Relaxed crystal structures

Nb2VCo3 (P63/mmc), relaxed in r2SCAN:
{"group": "P6_3/mmc", "cell": {"a": 4.898, "c": 7.649}, "sites": [["Nb", "4f", "1/3", "2/3", 0.0634], ["V", "2a", 0, 0, 0], ["Co", "6h", 0.8282, 0.6564, 0.25]]}

NbV2B4 (Immm), relaxed in r2SCAN:
{"group": "Immm", "cell": {"a": 3.033, "b": 3.148, "c": 13.382}, "sites": [["Nb", "2a", 0, 0, 0], ["V", "4j", 0.5, 0, 0.1883], ["B", "4i", 0, 0, 0.4304], ["B", "4j", 0.5, 0, 0.3592]]}

NbV2B6 (P6/mmm), relaxed in r2SCAN:
{"group": "P6/mmm", "cell": {"a": 3.027, "c": 9.36}, "sites": [["Nb", "1a", 0, 0, 0], ["V", "2e", 0, 0, 0.3408], ["B", "2d", "1/3", "2/3", 0.5], ["B", "4h", "1/3", "2/3", 0.1808]]}
